Relaxed surfaces of AgCO2 (P21/c)

Miller indices refer to the conventional cell with roughly a = 3.5 Å, b = 6.2 Å, c = 9.5 Å, beta = 103.5°. A slab's termination, or an adsorbate's site, needn't be the most stable one. Unless it was free, the lattice is the bulk crystal's, which may come from another functional.

A (011) slab (16 Ag, 16 C and 32 O atoms), relaxed in r2SCAN with the first 24 atoms held:
64
Lattice="3.3478 0 0 -1.1927 11.1596 0 0 0 33.6733" pbc="T T F"
C 2.007 8.537 13.641
C 0.263 2.916 13.67
O 0.347 1.668 13.757
O -0.762 7.456 13.915
O 0.762 10.371 14.555
O 0.846 5 14.713
C 0.929 3.752 14.8
C 1.341 9.29 14.829
O 1.508 3.106 15.709
Ag 1.072 0.681 16.016
O 1.424 8.758 15.961
Ag 2.149 6.295 16.066
Ag 2.391 3.938 17.607
O 3.116 1.475 17.712
Ag 0.121 9.552 17.658
O -0.315 7.127 17.964
C 3.2 0.943 18.845
C 0.263 6.482 18.873
O 0.347 5.233 18.96
O -0.762 11.022 19.119
O 1.955 2.777 19.758
O 0.846 8.566 19.917
C 2.534 1.696 20.032
C 0.929 7.317 20.004
O 1.675 5.496 7.251
Ag 1.614 7.751 7.382
O -1.111 11.118 7.355
Ag 2.972 2.097 7.537
O -0.351 9.245 8.298
C -0.538 10.49 8.269
C 1.743 4.943 8.356
O 2.262 3.817 8.611
O 0.556 6.75 9.383
C 1.181 0.104 9.521
O 1.001 1.347 9.535
C 1.144 5.662 9.607
O 0.565 10.597 10.416
O 1.271 5.116 10.731
Ag -0.167 8.274 10.812
Ag 2.126 2.748 10.885
Ag 2.458 0.357 12.362
Ag 0.076 5.984 12.45
O 1.927 9.072 12.509
O -0.32 3.563 12.764
O 1.513 6.67 20.909
O 2.613 1.161 21.164
Ag 1.116 4.249 21.224
Ag 2.082 9.876 21.311
Ag 2.414 7.485 22.788
Ag 1.359 1.96 22.861
O -0.078 5.117 22.943
O -0.565 10.796 23.257
C 0.049 4.572 24.066
O 0.191 8.887 24.138
C 0.011 10.129 24.152
O 0.637 3.483 24.29
O 2.278 6.416 25.062
C -0.55 5.29 25.317
O 1.544 0.988 25.375
C 0.538 10.903 25.404
Ag 1.569 8.136 26.137
Ag 2.926 2.482 26.291
O 1.111 10.275 26.319
O -0.482 4.737 26.423

A (011) slab (16 Ag, 16 C and 32 O atoms), relaxed in r2SCAN with the first 24 atoms held:
64
Lattice="3.3478 0 0 -1.1927 11.1596 0 0 0 34.5747" pbc="T T F"
O 1.508 3.106 13.558
O 1.424 8.758 13.81
Ag 1.072 0.681 13.864
Ag 2.149 6.295 13.915
Ag 2.391 3.938 15.456
Ag 0.121 9.552 15.507
O 3.116 1.475 15.561
O -0.315 7.127 15.813
C 3.2 0.943 16.694
C 0.263 6.482 16.722
O 0.347 5.233 16.809
O -0.762 11.022 16.968
O 1.955 2.777 17.607
O 0.846 8.566 17.766
C 2.534 1.696 17.881
C 0.929 7.317 17.852
O 1.508 6.671 18.762
O 2.617 1.164 19.014
Ag 1.072 4.246 19.068
Ag 2.149 9.861 19.119
Ag 1.314 1.958 20.71
Ag 2.391 7.503 20.659
O -0.232 5.04 20.764
O -0.315 10.693 21.016
O 0.38 5.402 5.398
C -0.127 6.43 5.573
O -0.634 7.468 5.713
O 1.113 2.454 7.107
C 1.627 1.495 7.511
O 2.148 0.523 7.88
Ag 1.76 4.668 8.6
Ag 1.878 7.298 8.64
O 1.362 2.862 10.129
Ag 0.148 5.935 10.324
O 1.863 9.008 10.331
Ag 2.976 0.097 10.352
C 0.962 2.672 11.29
C 1.991 8.536 11.498
O 0.295 1.674 11.685
O -0.738 7.494 11.803
O 1.32 4.898 12.234
O 0.697 10.347 12.41
C 1.291 3.658 12.454
C 1.312 9.284 12.679
C -0.119 4.515 21.896
C -0.098 10.14 22.121
O 0.496 3.451 22.165
O -0.128 8.9 22.341
O 1.931 6.304 22.772
O 2.09 0.965 22.89
C 2.55 5.263 23.077
C 0.231 11.127 23.285
Ag 2.757 2.542 24.223
O 2.678 4.791 24.243
Ag 1.045 7.864 24.251
O -0.17 10.937 24.446
Ag -0.686 6.501 25.934
Ag -0.567 9.13 25.975
O 0.238 2.117 26.695
C 0.758 1.144 27.063
O 1.272 0.185 27.468
O 1.827 6.331 28.862
C 1.32 7.369 29.002
O 0.812 8.397 29.177

A (11-2) slab (20 Ag, 20 C and 40 O atoms), relaxed in r2SCAN with the first 32 atoms held:
80
Lattice="7.1412 0 0 5.0126 10.0415 0 0 0 27.9995" pbc="T T F"
Ag 8.947 4.284 11.766
C 5.756 5.837 11.87
O 5.825 7.073 12.086
Ag 5.542 2.52 12.193
O 7.754 2.236 12.507
O 6.356 4.937 12.506
C 1.225 1.144 12.622
O 3.299 2.355 12.575
O 0.704 0.007 12.713
C 2.778 1.218 12.666
O 3.389 0.127 12.781
O 9.801 7.466 12.782
Ag 10.614 9.884 13.095
O 3.19 5.331 13.202
C 10.4 6.567 13.418
Ag 7.209 8.12 13.522
Ag 7.377 5.465 14.477
C 4.187 7.018 14.581
O 4.256 8.254 14.797
Ag 3.973 3.701 14.904
O 6.185 3.417 15.218
O 4.786 6.119 15.217
C 6.796 2.325 15.333
O 8.87 3.537 15.286
O 6.275 1.188 15.424
C 1.208 2.399 15.377
O 1.82 1.308 15.492
O 8.231 8.647 15.493
Ag 4.032 1.023 15.806
O 8.761 6.512 15.913
C 8.83 7.748 16.129
Ag 5.64 9.301 16.233
O 10.429 7.417 6.724
C 4.378 7.802 6.826
O 5.461 8.21 6.934
O 8.068 4.933 7.429
O 5.376 5.163 7.738
C 5.86 4.006 7.829
C 7.431 3.943 7.892
O 5.243 2.93 7.95
O 7.958 2.974 8.489
Ag 9.8 5.608 8.675
Ag 6.97 6.67 8.689
Ag 3.075 2.962 9.162
Ag 6.63 1.332 9.553
O 4.433 0.998 9.831
O 6.815 8.708 9.824
C 7.375 9.838 9.843
O 1.764 0.889 9.904
C 8.935 9.897 9.869
O 9.563 8.814 9.951
O 4.279 6.311 10.062
O 4.615 4.159 10.602
Ag 4.606 8.727 10.58
C 4.809 5.383 10.734
Ag 8.607 6.818 10.878
Ag 5.979 6.767 17.121
C 9.777 8.202 17.265
Ag 2.839 4.858 17.42
O 9.971 9.426 17.397
O 10.308 7.274 17.938
O 5.024 4.771 18.048
O 7.81 2.654 18.096
C 5.652 3.688 18.131
O 5.142 2.545 18.169
C 7.212 3.747 18.156
O 7.771 4.876 18.175
Ag 2.944 2.212 18.447
Ag 6.499 0.581 18.837
Ag 7.617 6.914 19.311
Ag 4.786 7.977 19.324
O 1.616 0.569 19.51
O 4.331 0.614 20.049
C 7.155 9.642 20.107
C 8.726 9.579 20.171
O 9.211 8.421 20.262
O 6.519 8.651 20.57
O 9.126 5.375 21.066
C 3.067 5.783 21.173
O 4.158 6.168 21.276

A (10-2) slab (16 Ag, 16 C and 32 O atoms), relaxed in r2SCAN with the first 24 atoms held:
64
Lattice="6.3079 0 0 0 10.2647 0 0 0 25.3818" pbc="T T F"
O 4.241 0.902 10.824
O 5.22 6.034 10.824
C 3.856 2.097 10.88
C 5.605 7.229 10.88
C 2.452 2.346 11.499
C 0.702 7.478 11.499
O 2.066 3.541 11.555
O 1.087 8.673 11.555
O 1.817 1.342 11.902
O 1.336 6.474 11.902
Ag 0.031 4.278 12.177
Ag 3.123 9.41 12.177
Ag 6.277 1.646 13.205
Ag 3.185 6.778 13.205
O 4.49 4.582 13.48
O 4.971 9.714 13.48
O 4.241 2.383 13.826
O 5.22 7.515 13.826
C 3.856 3.578 13.882
C 5.605 8.71 13.882
C 2.452 3.827 14.502
C 0.702 8.959 14.502
O 2.066 5.022 14.558
O 1.087 10.154 14.558
O 4.478 1.601 7.539
O 4.983 6.733 7.539
O 5.398 4.532 7.61
O 4.064 9.665 7.61
C 3.76 0.615 7.766
Ag 3.328 3.82 7.78
C 5.702 5.747 7.766
Ag 6.134 8.952 7.78
C 2.337 0.861 8.347
C 0.817 5.994 8.347
O 1.925 2.051 8.38
O 1.229 7.183 8.38
O 1.434 4.995 8.798
O 1.72 10.127 8.798
Ag 6.22 2.752 9.042
Ag 3.241 7.884 9.042
Ag 6.3 0.222 10.282
Ag 3.162 5.354 10.282
O 4.49 3.105 10.484
O 4.971 8.237 10.484
O 1.817 2.819 14.898
O 1.336 7.951 14.898
Ag 3.146 0.57 15.1
Ag 0.008 5.702 15.1
Ag 0.087 3.172 16.34
Ag 3.067 8.304 16.34
O 4.874 0.928 16.583
O 4.588 6.061 16.583
O 4.382 3.873 17.002
C 3.97 5.062 17.035
O 5.079 9.005 17.002
C 5.491 10.195 17.035
C 0.606 0.176 17.616
Ag 2.98 2.104 17.602
C 2.548 5.309 17.616
Ag 0.174 7.236 17.602
O 0.91 1.391 17.772
O 1.829 4.322 17.843
O 2.244 6.524 17.772
O 1.325 9.455 17.843

A (10-1) slab (16 Ag, 16 C and 32 O atoms), relaxed in r2SCAN with the first 22 atoms held:
64
Lattice="6.3079 0 0 0 9.2827 0 0 0 27.4076" pbc="T T F"
O 4.241 8.798 11.468
C 3.856 0.627 11.907
O 4.49 1.708 11.851
Ag 3.123 6.698 12.18
Ag 3.185 3.875 12.302
C 2.452 0.663 12.574
O 1.817 8.865 12.63
O 2.066 1.775 13.014
O 5.22 4.372 13.128
O 4.971 6.565 13.511
C 5.605 5.484 13.567
Ag 0.031 2.272 13.84
Ag 6.277 8.731 13.962
C 0.702 5.519 14.234
O 1.336 4.439 14.29
O 1.087 6.632 14.674
O 4.241 9.228 14.788
C 3.856 1.058 15.227
O 4.49 2.138 15.171
Ag 3.123 7.128 15.5
Ag 3.185 4.305 15.622
C 2.452 1.093 15.894
Ag 4.975 5.055 7.171
C 0.815 4.999 7.261
O 1.45 6.066 7.261
O 1.378 3.862 7.531
Ag 6.117 2.372 7.826
Ag 6.18 7.613 7.866
O 4.185 8.472 8.065
O 4.264 1.437 8.241
C 3.738 0.299 8.388
Ag 3.176 3.762 8.862
C 2.337 0.336 9.1
O 1.713 8.542 9.196
O 1.981 1.461 9.55
O 5.112 3.937 10.002
O 5.017 6.169 10.108
C 5.589 5.082 10.284
Ag 0.075 1.858 10.67
Ag 6.29 8.308 10.705
O 1.375 4.03 10.896
C 0.714 5.1 10.899
O 1.096 6.2 11.369
O 1.837 0.001 16
O 2.051 2.213 16.289
O 5.144 4.843 16.535
C 5.521 5.947 16.995
O 4.898 7.038 16.956
Ag 0.09 2.712 17.295
O 1.294 4.923 17.537
Ag 0.128 9.226 17.523
C 0.607 5.964 17.668
O 4.405 0.365 18.323
O 0.927 6.997 18.297
Ag 3.051 7.701 18.417
O 4.548 2.575 18.586
C 3.938 1.479 18.682
Ag 3.142 4.494 18.736
C 2.459 1.486 19.206
O 1.892 0.367 19.258
O 1.949 2.595 19.464
O 5.133 5.382 20.172
C 6.217 5.313 20.594
O 0.983 5.257 21.018
